Relaxed structures: Fm-3m Pd(100) on P21/c TaON(111)

12 cells of Pd(100) on 2 of TaON(111), with [010] along [10-1]; the film is strained by +3.0% and −1.1% in the plane and −1.2% along its normal. The learned potential PET-MAD placed the film on the substrate, for up to three pairs of terminations. DFT then relaxed up to 6 Å on each side of the interface, with the rest of the substrate held and the rest of the film rigid, and the same atoms of each slab alone.

The interface (N56O56Pd72Ta56), relaxed in r2SCAN+rVV10:
240
Lattice="4.0817 6.5724 0 -10.044 6.5724 0 0 0 43.2" pbc="T T F"
O -1.153 1.252 6.788
O -4.134 7.824 6.788
N -7.026 8.486 6.989
N 0.037 8.486 6.989
O -9.031 6.114 7.116
O -1.968 6.114 7.116
N -5.738 5.186 7.21
N 1.325 5.186 7.21
Ta -3.998 6.147 7.738
Ta 3.065 6.147 7.738
Ta -7.304 6.607 7.703
Ta -0.241 6.607 7.703
Ta 1.749 3.251 7.94
Ta -1.232 9.823 7.94
Ta -2.244 2.42 7.966
Ta -5.225 8.993 7.966
N -3.519 4.091 8.281
N -6.5 10.664 8.281
O -0.311 3.184 8.354
O -3.292 9.756 8.354
N -5.484 7.248 8.827
N 1.579 7.248 8.827
O -8.288 7.982 9.013
O -1.226 7.982 9.013
O -7.597 5.623 9.449
O -0.534 5.623 9.449
N -3.35 6.269 9.67
N 3.713 6.269 9.67
O -5.471 3.898 9.891
O 1.592 3.898 9.891
N -2.194 2.898 10.062
N -5.176 9.471 10.062
Ta -0.428 3.874 10.43
Ta -3.572 4.359 10.41
Ta -3.41 10.447 10.43
Ta -6.553 10.932 10.41
Ta -8.65 6.983 10.717
Ta -1.587 6.983 10.717
Ta -4.776 7.443 10.72
Ta 2.287 7.443 10.72
N -0.013 1.858 11.064
N -2.994 8.431 11.064
O -6.759 7.419 11.246
O 0.303 7.419 11.246
N -1.863 5.051 11.471
N -4.844 11.623 11.471
O -4.64 5.738 11.729
O 2.423 5.738 11.729
O -4.044 3.359 12.159
O -7.025 9.931 12.159
N 0.247 4.057 12.399
N -2.734 10.629 12.399
O -1.926 1.705 12.665
O -4.907 8.277 12.665
N -8.681 7.259 12.82
N -1.618 7.259 12.82
Ta -0.031 2.146 13.166
Ta -6.886 8.227 13.214
Ta 0.177 8.227 13.214
Ta -3.013 8.719 13.166
Ta -1.202 5.234 13.41
Ta -4.183 11.806 13.41
Ta -5.075 4.742 13.459
Ta 1.988 4.742 13.459
N -6.47 6.202 13.804
N 0.593 6.202 13.804
O -3.181 5.183 13.959
O -6.162 11.756 13.959
N 1.71 2.832 14.225
N -1.272 9.404 14.225
O -1.063 3.529 14.465
O -4.044 10.102 14.465
O -0.46 1.133 14.9
O -3.441 7.705 14.9
N -6.213 8.403 15.14
N 0.85 8.403 15.14
O -8.386 6.051 15.406
O -1.323 6.051 15.406
N -5.097 5.033 15.561
N 1.966 5.033 15.561
Ta -6.491 6.493 15.907
Ta 0.572 6.493 15.907
Ta -3.302 6.001 15.955
Ta -6.283 12.574 15.955
Ta -1.491 2.516 16.2
Ta -4.472 9.089 16.2
Ta -7.662 9.58 16.151
Ta -0.599 9.58 16.151
N -2.885 3.976 16.545
N -5.866 10.548 16.545
O 0.403 2.958 16.7
O -2.578 9.53 16.7
N -4.75 7.178 16.966
N 2.313 7.178 16.966
O -7.523 7.876 17.206
O -0.46 7.876 17.206
O -6.919 5.479 17.642
O 0.143 5.479 17.642
N -2.629 6.177 17.881
N -5.61 12.75 17.881
O -4.802 3.826 18.147
O 2.261 3.826 18.147
N -1.513 2.807 18.302
N -4.494 9.38 18.302
Ta -2.907 4.267 18.648
Ta -5.888 10.839 18.648
Ta 0.282 3.775 18.696
Ta -2.699 10.348 18.696
Ta -1.096 0.782 18.892
Ta -7.951 6.863 18.941
Ta -0.888 6.863 18.941
Ta -4.077 7.354 18.892
N 0.699 1.75 19.286
N -2.282 8.322 19.286
O -6.056 7.304 19.442
O 1.007 7.304 19.442
N -1.166 4.952 19.707
N -4.147 11.525 19.707
O -3.939 5.65 19.947
O 3.124 5.65 19.947
O -3.326 3.258 20.375
O -6.31 9.84 20.384
N 0.954 3.948 20.625
N -2.021 10.53 20.618
O -1.216 1.57 20.884
O -4.205 8.158 20.875
N -0.908 7.145 21.045
N -7.963 7.162 21.054
Ta 0.671 2.031 21.397
Ta -6.181 8.142 21.422
Ta 0.882 8.129 21.405
Ta -2.315 8.596 21.383
Ta -7.552 5.123 21.645
Ta -0.503 5.104 21.633
Ta -4.386 4.65 21.681
Ta 2.693 4.664 21.689
N -5.767 6.111 22.041
N 1.274 6.093 22.019
O -2.494 5.056 22.211
O -5.462 11.665 22.212
N -7.613 9.342 22.448
N -0.552 9.301 22.413
O -0.411 3.378 22.636
O -3.36 9.967 22.63
O 0.298 1.033 23.144
O -2.726 7.563 23.105
N -2.505 1.711 23.349
N -5.481 8.329 23.346
O -7.651 5.808 23.674
O -0.601 5.794 23.664
N -4.432 4.933 23.813
N 2.665 5.016 23.82
Ta -5.814 6.487 24.125
Ta 1.214 6.478 24.082
Ta -2.651 5.825 24.213
Ta -5.581 12.438 24.226
Ta -4.016 2.883 24.336
Ta -0.728 2.461 24.439
Ta -3.736 8.977 24.395
Ta -6.976 9.535 24.38
N -2.208 3.843 24.837
O -1.91 9.497 24.821
N -5.143 10.444 24.848
O 1.056 3.095 24.864
O -7.132 7.729 25.131
N -3.976 7.102 25.2
O -0.004 7.664 25.19
N -0.859 0.596 25.268
Pd -4.672 11.343 26.684
Pd -2.615 3.212 26.791
Pd 0.081 3.733 26.792
Pd -6.077 5.471 26.809
Pd -3.424 5.903 26.84
Pd -0.757 6.436 26.756
Pd -9.399 7.463 26.805
Pd 1.975 6.869 26.872
Pd -1.316 9.431 26.87
Pd -7.325 10.807 26.881
Pd -3.989 8.676 26.994
Pd -6.652 8.164 27.066
Pd -1.643 4.875 28.717
Pd 0.363 8.15 28.721
Pd -1.029 2.099 28.772
Pd -4.346 4.295 28.833
Pd 0.999 5.378 28.825
Pd -7.795 6.412 28.788
Pd -2.302 7.582 28.808
Pd -8.414 9.181 28.839
Pd -2.998 10.36 28.832
Pd -6.348 12.473 28.822
Pd -5.04 6.986 28.889
Pd -5.679 9.779 28.884
Pd -2.687 3.196 30.692
Pd -0.029 3.74 30.721
Pd 2.664 4.294 30.738
Pd -6.058 5.37 30.745
Pd -3.326 5.916 30.727
Pd -0.653 6.487 30.707
Pd 2.012 7.051 30.71
Pd -9.426 7.561 30.729
Pd -6.733 8.104 30.734
Pd -3.999 8.661 30.73
Pd -1.295 9.211 30.724
Pd -4.675 11.411 30.76
Pd -1.033 2.095 32.63
Pd -4.381 4.286 32.63
Pd -1.687 4.834 32.63
Pd 1.008 5.381 32.63
Pd -7.729 6.477 32.63
Pd -5.035 7.025 32.63
Pd -2.34 7.572 32.63
Pd 0.354 8.12 32.63
Pd -8.383 9.215 32.63
Pd -5.688 9.763 32.63
Pd -2.994 10.311 32.63
Pd -6.342 12.502 32.63
Pd -2.708 3.191 34.533
Pd -0.013 3.739 34.533
Pd -6.056 5.382 34.533
Pd -3.361 5.929 34.533
Pd -0.667 6.477 34.533
Pd 2.028 7.025 34.533
Pd -9.404 7.573 34.533
Pd -6.709 8.12 34.533
Pd -4.015 8.668 34.533
Pd -1.32 9.216 34.533
Pd -7.363 10.859 34.533
Pd -4.668 11.406 34.533
Pd -1.034 2.097 36.425
Pd -4.382 4.287 36.425
Pd -1.688 4.835 36.425
Pd 1.007 5.383 36.425
Pd -7.73 6.478 36.425
Pd -5.036 7.026 36.425
Pd -2.341 7.574 36.425
Pd 0.353 8.121 36.425
Pd -8.384 9.217 36.425
Pd -5.689 9.764 36.425
Pd -2.995 10.312 36.425
Pd -6.343 12.503 36.425

The strained slab of Fm-3m Pd(100) alone (Pd72), relaxed in r2SCAN+rVV10:
72
Lattice="4.0817 6.5724 0 -10.044 6.5724 0 0 0 23.04" pbc="T T F"
Pd 0.58 0.979 6.772
Pd -2.767 3.168 6.773
Pd -0.073 3.713 6.772
Pd 2.62 4.261 6.771
Pd -6.114 5.357 6.773
Pd -3.42 5.904 6.773
Pd -0.725 6.453 6.774
Pd 1.967 7.003 6.774
Pd -6.77 8.094 6.772
Pd -4.075 8.643 6.772
Pd -1.379 9.193 6.774
Pd -4.729 11.386 6.772
Pd -1.093 2.071 8.667
Pd 1.601 2.618 8.666
Pd -4.442 4.261 8.668
Pd -1.747 4.808 8.666
Pd 0.948 5.356 8.665
Pd 3.642 5.905 8.665
Pd -7.79 6.452 8.667
Pd -5.095 6.999 8.665
Pd -2.401 7.547 8.665
Pd 0.294 8.095 8.667
Pd -5.75 9.739 8.664
Pd -3.056 10.285 8.665
Pd 0.58 0.974 10.569
Pd -2.768 3.166 10.57
Pd -0.073 3.712 10.57
Pd 2.622 4.261 10.57
Pd -6.116 5.355 10.57
Pd -3.421 5.904 10.569
Pd -0.727 6.449 10.569
Pd 1.967 6.999 10.57
Pd -6.769 8.095 10.569
Pd -4.076 8.641 10.569
Pd -1.382 9.188 10.569
Pd -4.729 11.38 10.57
Pd -1.093 2.069 12.473
Pd 1.601 2.616 12.473
Pd -4.441 4.26 12.473
Pd -1.747 4.807 12.473
Pd 0.947 5.355 12.473
Pd 3.642 5.903 12.473
Pd -7.789 6.45 12.473
Pd -5.095 6.998 12.473
Pd -2.401 7.546 12.473
Pd 0.294 8.093 12.473
Pd -5.748 9.736 12.473
Pd -3.054 10.284 12.473
Pd 0.58 0.974 14.376
Pd -2.768 3.164 14.376
Pd -0.074 3.712 14.376
Pd 2.621 4.26 14.376
Pd -6.116 5.355 14.376
Pd -3.421 5.903 14.376
Pd -0.727 6.451 14.376
Pd 1.967 6.998 14.376
Pd -6.769 8.094 14.376
Pd -4.075 8.641 14.376
Pd -1.381 9.189 14.376
Pd -4.729 11.38 14.376
Pd -1.094 2.07 16.268
Pd 1.6 2.618 16.268
Pd -4.442 4.261 16.268
Pd -1.748 4.809 16.268
Pd 0.946 5.356 16.268
Pd 3.641 5.904 16.268
Pd -7.79 6.452 16.268
Pd -5.096 6.999 16.268
Pd -2.401 7.547 16.268
Pd 0.293 8.095 16.268
Pd -5.749 9.738 16.268
Pd -3.055 10.286 16.268
